Relaxed structures from a DFT study of an O vacancy near the interface of amorphous HfO2 on amorphous InGa3Zn2O8

They can include metastable forms and reference structures, such as a clean host or a free molecule. Learned potentials proposed many of the starting structures, and made any amorphous part.

A reaction's end (Ga30H2Hf40In10O159Zn20, charge +2), relaxed in r2SCAN:
261
Lattice="11 0 0 0 11 0 0 0 25.96" pbc="T T T"
O 6.351 8.393 0.06
Ga 0.869 4.853 0.217
H 4.184 0.623 0.331
O 0.539 1.325 0.382
Ga 1.78 9.4 0.586
O 0.7 7.942 0.728
O 3.648 9.105 0.75
O 4.323 6.101 0.761
Zn 4.601 2.162 0.873
O 10.286 5.85 1.006
In 9.686 2.459 1.114
O 7.706 10.039 1.346
Zn 7.234 0.947 1.755
O 1.818 5.392 1.774
O 7.096 5.782 1.829
Zn 7.079 7.908 1.805
In 9.732 9.884 1.889
O 0.949 10.352 1.961
O 3.051 1.971 2.115
Ga 1.295 1.281 2.153
O 5.989 2.384 2.24
Ga 0.616 6.781 2.268
O 9.02 7.801 2.308
O 0.473 3.007 2.396
Ga 4.413 9.587 2.388
Ga 8.911 5.653 2.501
O 9.262 0.931 2.619
O 8.822 3.757 2.564
Zn 2.564 3.74 2.72
In 3.541 6.523 2.659
Zn 6.082 4.253 2.782
O 5.711 10.876 2.858
O 1.905 7.929 2.993
O 5.179 7.97 3.001
O 4.231 4.653 3.45
Zn 4.255 1.193 3.554
O 10.646 5.872 3.597
O 3.276 10.33 3.562
Ga 1.509 9.662 3.774
Ga 0.095 4.077 3.882
O 10.357 9.602 3.981
O 1.131 0.774 4.097
Zn 8.209 2.74 4.106
O 8.215 6.084 4.288
Ga 6.779 10.643 4.33
In 9.207 7.893 4.509
O 1.792 3.95 4.621
In 10.104 0.658 4.675
O 7.233 8.905 4.655
O 6.656 3.663 4.801
Ga 5.67 7.9 4.787
O 3.171 6.526 4.913
O 10.056 3.018 5.044
O 8.009 0.859 5.08
O 3.807 2.166 5.127
Ga 3.373 4.718 5.238
Ga 7.28 5.206 5.554
O 1.584 9.135 5.57
O 5.671 0.141 5.721
O 5.881 6.37 5.696
In 2.038 1.42 5.914
Zn 5.275 2.893 6.093
Ga 2.683 7.795 6.083
O 4.519 8.533 6.238
O 9.746 7.922 6.5
O 10.921 0.345 6.625
Ga 10.521 3.453 6.823
Zn 0.08 9.297 6.786
Ga 7.136 0.603 6.916
O 4.191 4.418 6.872
Ga 4.627 10.244 6.954
O 1.201 2.788 7.229
O 8.008 5.109 7.237
O 10.614 5.226 7.198
O 3.011 0.024 7.294
Zn 5.634 7.108 7.424
O 6.426 2.213 7.475
Ga 9.174 6.575 7.623
O 2.036 7.394 7.746
O 9.332 2.416 7.761
O 8.467 10.633 7.779
Ga 9.953 0.687 8.231
O 7.416 7.547 8.204
O 5.998 10.442 8.183
Zn 0.939 5.85 8.353
In 7.759 3.518 8.665
O 0.445 9.77 8.694
Ga 4.218 4.601 8.798
Ga 7.53 9.312 8.833
Ga 2.233 10.331 8.848
O 4.555 6.596 8.902
Zn 1.749 2.622 9.003
Zn 5.433 1.581 9.125
O 3.78 2.805 9.152
O 10.228 6.854 9.241
O 3.558 9.17 9.441
O 6.048 4.558 9.527
Ga 2.878 7.367 9.452
O 2.394 5.416 9.615
O 1.945 0.753 9.931
O 9.895 0.934 10.086
O 7.151 1.994 10.063
Ga 10.761 8.664 10.05
O 8.966 9.251 10.147
In 6.342 6.577 10.179
O 6.409 8.851 10.385
O 8.856 4.134 10.474
O 4.804 0.603 10.63
O 1.417 7.843 10.615
O 1.132 3.101 10.742
Ga 9.552 5.846 10.713
Ga 4.826 9.804 10.737
Ga 8.278 0.887 11.021
Zn 0.506 0.418 11.141
In 3.325 1.942 11.19
O 8.13 6.834 11.188
Ga 1.855 4.747 11.429
Zn 7.216 3.449 11.54
O 3.567 3.979 11.67
O 10.993 5.296 11.686
Ga 7.933 8.782 11.685
O 5.089 6.662 11.844
O 0.111 9.579 11.864
In 10.262 3.109 12.013
O 7.641 10.642 12.209
O 4.489 9.297 12.422
O 8.325 2.068 12.498
Ga 4.724 5.046 12.525
Ga 1.161 8.018 12.51
O 10.987 1.27 12.813
O 2.128 6.303 12.837
O 2.832 0.91 12.917
O 6.24 4.119 12.967
Zn 5.699 7.988 13.22
O 1.304 3.7 13.307
O 10.592 7.38 13.384
O 7.592 8.214 13.38
Zn 10.382 10.396 13.468
Zn 3.455 10.194 13.667
O 9.717 4.172 13.809
Hf 0.256 5.498 13.866
Hf 7.406 0.797 14.092
Hf 1.565 1.917 14.095
O 2.099 8.61 14.082
O 4.305 5.237 14.37
Zn 8.925 7.432 14.539
O 5.72 2.023 14.708
Hf 3.171 6.908 14.725
O 8.931 10.68 14.728
Hf 5.753 4.017 15.036
O 4.909 7.937 14.983
O 0.547 10.824 15.049
O 8.449 2.136 15.34
O 6.114 10.614 15.272
O 1.658 5.643 15.377
O 3.021 2.428 15.493
O 3.301 10.569 15.548
O 7.336 5.072 15.583
O 10.068 5.954 15.601
O 0.375 2.234 15.734
Hf 9.134 4.085 15.807
Hf 9.939 0.867 16.102
Hf 4.591 0.994 16.114
O 7.94 7.892 16.158
Hf 1.549 9.468 16.157
Hf 6.16 8.87 16.428
O 2.675 7.671 16.607
O 10.974 8.123 16.695
O 5.41 3.971 17.029
Hf 1.814 3.018 17.136
O 10.944 4.137 17.069
Hf 0.671 6.222 17.073
O 10.12 10.403 17.5
O 5.938 1.228 17.62
O 5.462 7.201 17.555
O 8.428 4.292 17.725
Hf 9.123 8.517 17.734
Hf 6.838 5.645 17.794
O 3.485 1.904 17.89
O 9.502 1.851 17.886
O 4.937 9.732 17.94
O 7.484 9.723 17.901
O 2.142 10.104 17.899
O 2.172 4.846 18.024
Hf 3.669 8.105 18.419
O 1.031 1.814 18.548
O 8.22 6.873 18.689
Hf 5.26 2.867 18.791
Hf 10.033 3.67 18.9
O 10.731 5.793 18.906
O 1.637 7.536 18.983
Hf 6.379 10.954 19.21
Hf 10.036 0.435 19.256
Hf 2.643 0.534 19.305
O 6.071 4.794 19.434
O 10.111 8.474 19.549
O 3.831 6.502 19.682
O 6.885 2.121 19.814
Hf 1.757 5.647 19.915
O 4.599 0.958 20.001
O 3.231 9.431 20.089
O 8.324 10.827 20.132
O 0.752 10.817 20.169
O 0.699 3.935 20.336
O 8.838 4.554 20.286
O 4.168 3.477 20.428
Hf 9.438 6.542 20.433
O 9.828 2.104 20.474
Hf 0.956 8.802 20.487
O 6.112 9.781 20.966
O 2.329 1.643 21.122
Hf 4.73 5.363 21.154
Hf 7.587 3.294 21.273
O 0.383 6.83 21.261
O 8.027 7.724 21.34
Hf 0.527 2.33 21.53
O 2.639 5.634 21.74
Hf 4.352 9.038 21.824
Hf 8.078 9.661 21.817
O 10.219 9.548 21.932
Hf 4.176 2.05 21.969
O 6.615 4.921 22.017
O 5.295 7.2 22.026
O 2.232 8.497 22.163
O 9.123 5.774 22.491
O 4.14 10.984 22.503
O 6.193 2.142 22.551
O 4.199 4.008 22.894
O 8.656 2.885 22.971
Hf 7.23 6.695 22.969
O 0.423 3.516 23.143
Hf 1.593 6.808 23.056
O 0.382 0.973 23.237
O 7.206 8.722 23.547
O 8.626 10.792 23.555
Hf 10.639 10.179 23.74
Hf 9.644 4.46 23.896
O 0.226 8.205 23.931
O 4.245 8.963 23.95
O 3.061 1.738 23.956
Hf 7.131 2.339 24.395
O 3.099 6.455 24.363
Hf 3.679 10.84 24.429
O 0.314 5.808 24.548
O 5.769 6.024 24.524
Hf 1.192 2.231 24.669
Hf 4.096 4.609 24.722
O 5.95 0.265 24.802
O 8.464 6.553 24.798
O 1.775 10.298 24.928
O 8.028 3.989 25.11
Hf 7.592 9.913 25.196
O 5.428 3.158 25.359
Hf 10.186 7.362 25.425
Hf 4.634 7.562 25.381
O 2.331 3.846 25.476
O 10.643 3.531 25.558
O 9.624 9.422 25.575
H 5.622 0.48 25.7
O 8.116 1.325 25.9
Zn 7.106 5.487 25.907

A reaction's end (Ga30H2Hf40In10O159Zn20, charge +2), relaxed in r2SCAN:
261
Lattice="11 0 0 0 11 0 0 0 25.96" pbc="T T T"
Ga 0.978 4.902 0.137
O 6.329 8.448 0.112
H 3.892 1.051 0.345
O 0.504 1.321 0.395
Zn 5.275 1.893 0.511
Ga 1.788 9.468 0.539
O 0.677 8.011 0.708
O 4.339 6.145 0.787
O 3.655 9.167 0.751
In 9.679 2.548 1.004
O 10.316 5.881 0.962
H 3.296 1.579 1.43
O 7.707 10.05 1.473
O 1.825 5.396 1.739
Zn 7.432 0.93 1.823
O 7.096 5.672 1.754
Zn 7.023 7.772 1.782
In 9.743 9.817 1.873
O 0.935 10.306 1.988
O 6.246 2.411 2.072
Ga 1.025 1.215 2.241
Ga 0.6 6.768 2.222
O 2.892 1.773 2.31
O 8.952 7.744 2.287
O 0.511 3.029 2.388
Ga 4.399 9.537 2.402
Ga 8.905 5.666 2.455
O 9.469 0.933 2.591
O 8.971 3.772 2.605
Zn 2.478 3.694 2.705
In 3.521 6.479 2.674
Zn 6.018 4.215 2.751
O 5.601 10.92 2.86
O 1.881 7.872 2.996
O 5.182 7.923 3.003
O 4.168 4.556 3.418
O 10.618 5.899 3.58
O 3.264 10.155 3.674
Zn 4.102 0.968 3.772
Ga 10.99 4.071 3.848
Ga 1.463 9.572 3.794
O 10.322 9.535 3.979
Zn 8.193 2.745 4.077
O 1.082 0.702 4.157
O 8.16 6.045 4.252
Ga 6.727 10.604 4.276
In 9.175 7.835 4.501
O 1.704 3.951 4.614
In 10.05 0.587 4.703
O 7.199 8.888 4.67
O 6.611 3.623 4.767
Ga 5.648 7.868 4.796
O 3.18 6.472 4.91
O 7.959 0.827 5.021
O 10.013 2.986 5.051
O 3.712 2.151 5.185
Ga 3.3 4.649 5.233
Ga 7.248 5.164 5.531
O 1.522 9.049 5.59
O 5.614 0.108 5.686
O 5.866 6.338 5.702
In 1.945 1.37 5.98
Zn 5.234 2.875 6.093
Ga 2.658 7.732 6.082
O 4.488 8.484 6.246
O 9.685 7.891 6.503
O 10.891 0.309 6.65
Ga 10.476 3.441 6.817
Zn 0.043 9.234 6.816
Ga 7.089 0.559 6.886
O 4.155 4.395 6.867
Ga 4.589 10.199 6.941
O 7.978 5.067 7.215
O 10.577 5.208 7.21
O 1.151 2.784 7.256
O 2.973 10.971 7.297
Zn 5.605 7.061 7.428
O 6.395 2.173 7.458
Ga 9.136 6.539 7.629
O 9.293 2.391 7.754
O 2.021 7.339 7.751
O 8.433 10.607 7.758
Ga 9.905 0.67 8.235
O 7.386 7.504 8.221
O 5.973 10.399 8.151
Zn 0.908 5.815 8.368
In 7.727 3.49 8.658
O 0.429 9.721 8.703
Ga 4.191 4.573 8.799
Ga 7.507 9.28 8.826
O 4.533 6.561 8.914
Ga 2.21 10.289 8.864
Zn 1.718 2.604 9.018
Zn 5.409 1.553 9.116
O 3.756 2.777 9.15
O 10.203 6.828 9.247
O 6.028 4.53 9.524
Ga 2.855 7.329 9.46
O 3.537 9.131 9.451
O 2.369 5.38 9.626
O 1.92 0.725 9.927
O 9.868 0.91 10.084
O 7.123 1.97 10.062
Ga 10.738 8.632 10.061
O 8.945 9.229 10.14
In 6.327 6.551 10.184
O 6.395 8.835 10.384
O 8.838 4.114 10.467
O 4.777 0.571 10.614
O 1.397 7.814 10.623
Ga 9.535 5.823 10.723
Ga 4.806 9.773 10.739
O 1.123 3.068 10.762
Ga 8.256 0.873 11.025
Zn 0.481 0.398 11.138
In 3.306 1.915 11.188
O 8.113 6.815 11.197
Ga 1.846 4.717 11.446
Zn 7.198 3.439 11.531
O 3.565 3.953 11.674
O 10.98 5.271 11.692
Ga 7.92 8.767 11.688
O 5.076 6.642 11.849
O 0.093 9.559 11.87
In 10.245 3.099 12.028
O 7.637 10.627 12.218
O 4.484 9.274 12.428
O 8.308 2.062 12.497
Ga 4.713 5.026 12.537
Ga 1.154 8 12.516
O 10.968 1.255 12.809
O 2.128 6.284 12.842
O 2.815 0.886 12.914
O 6.249 4.125 12.968
Zn 5.7 7.967 13.22
O 1.302 3.683 13.31
O 10.589 7.357 13.387
O 7.593 8.2 13.387
Zn 10.378 10.386 13.478
Zn 3.45 10.179 13.666
O 9.718 4.165 13.823
Hf 0.266 5.482 13.877
Hf 7.41 0.797 14.102
Hf 1.548 1.892 14.099
O 2.093 8.597 14.083
O 4.322 5.23 14.385
Zn 8.927 7.404 14.543
O 5.725 2.033 14.719
Hf 3.181 6.904 14.729
O 8.938 10.68 14.741
Hf 5.796 4.029 15.041
O 4.923 7.926 14.989
O 0.567 10.85 15.052
O 6.116 10.612 15.258
O 8.444 2.134 15.353
O 1.679 5.632 15.386
O 3.006 2.4 15.484
O 3.308 10.552 15.546
O 7.383 5.071 15.593
O 10.096 5.942 15.614
O 0.343 2.274 15.721
Hf 9.176 4.064 15.831
Hf 9.945 0.874 16.114
Hf 4.594 0.986 16.109
O 7.968 7.883 16.17
Hf 1.557 9.477 16.166
Hf 6.188 8.872 16.417
O 2.693 7.679 16.606
O 10.99 8.124 16.7
O 5.439 4.022 17.04
Hf 1.832 3.035 17.124
O 10.978 4.152 17.097
Hf 0.697 6.229 17.082
O 10.156 10.411 17.504
O 5.952 1.246 17.595
O 5.503 7.215 17.563
O 8.468 4.309 17.744
Hf 9.148 8.533 17.741
Hf 6.886 5.656 17.805
O 3.51 1.922 17.873
O 9.525 1.859 17.894
O 4.956 9.75 17.91
O 7.51 9.745 17.88
O 2.145 10.116 17.906
O 2.209 4.857 18.027
Hf 3.712 8.114 18.41
O 1.068 1.832 18.535
O 8.257 6.9 18.71
Hf 5.277 2.888 18.775
Hf 10.079 3.682 18.925
O 10.776 5.819 18.929
O 1.683 7.546 18.974
Hf 6.398 10.98 19.188
Hf 10.043 0.43 19.274
Hf 2.663 0.562 19.295
O 6.158 4.789 19.468
O 10.154 8.524 19.562
O 3.876 6.512 19.671
O 6.913 2.15 19.769
Hf 1.794 5.654 19.918
O 4.623 0.984 19.979
O 3.256 9.447 20.076
O 8.316 10.853 20.127
O 0.77 10.835 20.189
O 8.899 4.594 20.302
O 4.194 3.519 20.409
O 0.746 3.947 20.35
Hf 1.03 8.82 20.45
O 9.889 2.112 20.455
Hf 9.473 6.598 20.458
O 6.103 9.801 20.936
O 2.367 1.645 21.116
Hf 7.565 3.378 21.211
Hf 4.762 5.408 21.169
O 0.428 6.894 21.267
O 8.047 7.784 21.363
Hf 0.569 2.332 21.54
O 2.672 5.698 21.744
Hf 4.36 9.076 21.846
Hf 8.013 9.733 21.854
Hf 4.215 2.078 21.954
O 6.647 4.99 22.037
O 10.104 9.656 21.996
O 5.311 7.249 22.051
O 2.265 8.561 22.161
O 4.245 0.022 22.517
O 6.253 2.158 22.489
O 9.185 5.836 22.492
O 8.724 2.949 22.86
O 4.237 4.046 22.853
Hf 7.282 6.742 22.995
O 0.516 3.522 23.147
Hf 1.638 6.878 23.059
O 0.366 1.004 23.261
O 8.474 0.003 23.585
O 7.267 8.768 23.612
Hf 10.546 10.259 23.776
O 3.147 1.791 23.895
Hf 9.737 4.466 23.86
O 0.253 8.312 23.947
O 4.27 9.011 23.98
Hf 7.34 2.169 24.259
O 3.142 6.45 24.357
O 0.365 5.873 24.513
O 5.815 6.053 24.544
Hf 3.879 10.934 24.472
Hf 1.28 2.186 24.694
Hf 4.181 4.588 24.694
O 8.495 6.448 24.801
O 5.927 0.393 24.987
O 1.897 10.474 24.969
O 5.684 3.259 25.178
O 8.262 3.801 25.16
Hf 7.472 10.031 25.292
Hf 10.175 7.398 25.392
Hf 4.652 7.566 25.382
O 10.794 3.563 25.523
O 2.434 3.831 25.482
O 9.542 9.44 25.559
Zn 7.142 5.248 25.831
O 8.239 1.243 25.918

A reaction's end (Ga30H2Hf40In10O159Zn20, charge +2), relaxed in r2SCAN:
261
Lattice="11 0 0 0 11 0 0 0 25.96" pbc="T T T"
O 6.414 8.347 0.039
O 0.846 1.245 0.247
Ga 0.884 4.862 0.212
H 4.194 0.548 0.485
O 4.379 6.035 0.746
O 0.683 7.884 0.707
Zn 4.752 2.025 0.903
O 3.789 8.923 0.863
Ga 1.939 9.176 0.87
O 10.286 5.819 0.99
In 9.61 2.532 1.073
O 7.691 9.999 1.395
Zn 7.269 0.904 1.721
O 1.843 5.396 1.768
O 7.129 5.755 1.837
Zn 7.11 7.892 1.797
In 9.742 9.893 1.858
O 0.963 10.355 1.969
Ga 1.368 1.276 2.105
O 3.122 1.979 2.16
O 6.189 2.445 2.174
O 0.492 2.949 2.297
Ga 0.626 6.76 2.262
O 9.052 7.789 2.307
Ga 4.526 9.585 2.428
Ga 8.933 5.704 2.516
O 9.32 0.952 2.57
In 3.591 6.53 2.631
Zn 2.581 3.741 2.7
O 9.005 3.809 2.675
Zn 6.061 4.273 2.79
O 1.954 8.011 2.841
O 5.724 10.941 2.899
O 5.255 7.949 3.036
O 4.232 4.662 3.458
Zn 4.169 1.129 3.643
O 10.678 5.891 3.603
O 3.31 10.287 3.563
Ga 0.024 4.027 3.779
Ga 1.509 9.714 3.795
O 10.358 9.63 3.968
O 1.176 0.765 4.102
Zn 8.173 2.742 4.088
O 8.224 6.127 4.306
Ga 6.808 10.67 4.347
In 9.238 7.922 4.519
In 10.126 0.694 4.645
O 1.743 3.931 4.56
O 7.271 8.94 4.696
O 6.653 3.688 4.806
Ga 5.733 7.911 4.817
O 3.096 6.529 4.865
O 10.07 2.986 5.039
O 8.027 0.891 5.072
O 3.791 2.184 5.172
Ga 3.302 4.719 5.218
O 1.571 9.106 5.548
Ga 7.292 5.225 5.557
O 5.678 0.155 5.727
O 5.873 6.367 5.71
In 2.015 1.442 5.946
Zn 5.26 2.949 6.106
Ga 2.697 7.791 6.077
O 4.526 8.537 6.232
O 9.756 7.949 6.513
O 10.934 0.367 6.62
Ga 10.52 3.48 6.801
Zn 0.094 9.318 6.793
Ga 7.132 0.632 6.923
O 4.138 4.455 6.86
Ga 4.631 10.25 6.957
O 1.2 2.832 7.24
O 8.014 5.127 7.241
O 10.614 5.251 7.185
O 3.004 0.013 7.287
Zn 5.634 7.111 7.436
O 6.42 2.242 7.474
Ga 9.178 6.594 7.623
O 2.046 7.407 7.742
O 9.336 2.444 7.756
O 8.467 10.661 7.776
Ga 9.953 0.716 8.222
O 7.418 7.565 8.197
O 5.999 10.458 8.186
Zn 0.942 5.863 8.341
In 7.761 3.537 8.667
O 0.452 9.78 8.696
Ga 4.2 4.62 8.791
Ga 7.531 9.329 8.828
O 4.55 6.612 8.91
Ga 2.238 10.344 8.855
Zn 1.74 2.644 9.012
Zn 5.43 1.608 9.128
O 3.774 2.821 9.147
O 10.231 6.865 9.243
O 3.56 9.183 9.45
O 6.04 4.576 9.507
Ga 2.876 7.383 9.454
O 2.388 5.428 9.612
O 1.942 0.769 9.93
Ga 10.761 8.675 10.049
O 9.897 0.951 10.081
O 7.152 2.009 10.062
O 8.966 9.267 10.141
In 6.34 6.585 10.181
O 6.409 8.862 10.381
O 8.854 4.146 10.478
O 4.801 0.619 10.626
O 1.418 7.853 10.616
Ga 9.553 5.856 10.714
Ga 4.831 9.82 10.74
O 1.132 3.112 10.753
Ga 8.28 0.898 11.017
Zn 0.503 0.426 11.14
In 3.322 1.954 11.192
O 8.13 6.847 11.182
Ga 1.854 4.765 11.431
Zn 7.224 3.457 11.549
O 3.564 3.992 11.667
O 10.992 5.306 11.69
Ga 7.931 8.794 11.679
O 5.089 6.673 11.846
O 0.107 9.586 11.861
In 10.266 3.114 12.018
O 7.638 10.654 12.204
O 4.498 9.316 12.427
O 8.331 2.074 12.498
Ga 4.723 5.056 12.524
Ga 1.159 8.026 12.512
O 10.994 1.274 12.818
O 2.124 6.31 12.836
O 2.839 0.921 12.921
O 6.234 4.122 12.965
Zn 5.701 8 13.22
O 1.303 3.707 13.319
O 10.592 7.389 13.388
O 7.594 8.226 13.373
Zn 10.381 10.4 13.469
Zn 3.456 10.202 13.674
O 9.715 4.178 13.807
Hf 0.253 5.505 13.87
Hf 7.407 0.801 14.093
Hf 1.573 1.926 14.101
O 2.102 8.616 14.08
O 4.298 5.244 14.366
Zn 8.924 7.445 14.535
O 5.723 2.025 14.707
Hf 3.17 6.915 14.728
O 8.927 10.68 14.729
Hf 5.739 4.018 15.037
O 4.91 7.94 14.981
O 0.537 10.808 15.052
O 8.457 2.137 15.34
O 6.111 10.617 15.273
O 1.655 5.653 15.379
O 3.032 2.445 15.496
O 7.324 5.075 15.578
O 10.063 5.957 15.603
O 3.292 10.581 15.554
O 0.397 2.21 15.751
Hf 9.119 4.094 15.801
Hf 9.939 0.862 16.106
Hf 4.592 1 16.118
O 7.933 7.891 16.152
Hf 1.546 9.467 16.164
Hf 6.156 8.873 16.428
O 2.681 7.678 16.611
O 10.974 8.117 16.697
O 5.403 3.968 17.027
Hf 1.817 3.014 17.146
O 10.937 4.13 17.064
Hf 0.666 6.216 17.078
O 10.115 10.396 17.503
O 5.942 1.233 17.621
O 5.456 7.207 17.56
O 8.417 4.282 17.718
Hf 9.119 8.509 17.73
Hf 6.832 5.65 17.793
O 9.498 1.836 17.895
O 3.483 1.896 17.892
O 4.928 9.74 17.939
O 7.478 9.716 17.898
O 2.128 10.101 17.912
O 2.169 4.846 18.026
Hf 3.666 8.108 18.43
O 1.032 1.818 18.569
O 8.227 6.864 18.679
Hf 5.262 2.875 18.796
Hf 10.021 3.657 18.894
O 10.733 5.78 18.912
O 1.635 7.529 18.984
Hf 6.363 10.948 19.203
Hf 10.015 0.414 19.265
Hf 2.639 0.532 19.313
O 6.049 4.812 19.422
O 10.114 8.469 19.539
O 3.823 6.51 19.699
O 6.88 2.133 19.825
Hf 1.753 5.639 19.923
O 4.6 0.958 19.999
O 3.219 9.436 20.101
O 8.297 10.819 20.127
O 0.737 10.822 20.188
O 0.699 3.915 20.328
O 8.828 4.542 20.273
O 4.159 3.482 20.423
Hf 9.442 6.521 20.436
O 9.804 2.089 20.486
Hf 0.955 8.794 20.483
O 6.089 9.744 20.943
O 2.34 1.628 21.141
Hf 4.729 5.363 21.162
Hf 7.602 3.277 21.301
O 0.387 6.834 21.266
O 8.012 7.69 21.321
Hf 0.524 2.307 21.504
O 2.629 5.625 21.751
Hf 8.024 9.629 21.799
Hf 4.326 9.04 21.858
O 10.171 9.53 21.898
Hf 4.199 2.044 21.961
O 6.617 4.915 22.002
O 5.279 7.197 22.068
O 2.236 8.497 22.175
O 9.132 5.732 22.478
O 4.226 10.989 22.512
O 6.206 2.14 22.554
O 4.211 4.003 22.892
O 8.633 2.892 23.024
Hf 7.25 6.666 22.968
O 0.401 3.509 23.101
Hf 1.609 6.805 23.072
O 0.458 0.914 23.267
O 8.594 10.799 23.508
O 7.255 8.681 23.558
Hf 10.544 10.184 23.686
O 0.224 8.235 23.93
O 3.158 1.722 23.986
Hf 9.622 4.448 23.951
O 4.26 8.988 24.008
Hf 7.118 2.22 24.429
O 3.14 6.458 24.356
O 0.321 5.807 24.542
O 5.827 5.973 24.531
Hf 4.021 10.917 24.503
Hf 1.294 2.312 24.584
Hf 4.153 4.585 24.735
O 6.037 0.299 24.792
O 8.508 6.394 24.78
Hf 7.525 9.961 25.209
O 2.02 10.261 25.249
O 8.127 3.826 25.296
O 5.468 3.13 25.364
Hf 10.17 7.371 25.405
Hf 4.691 7.523 25.372
O 2.364 3.9 25.452
O 10.725 3.474 25.555
O 9.598 9.419 25.564
H 1.525 0.07 25.656
O 8.237 1.214 25.886
Zn 7.131 5.367 25.924
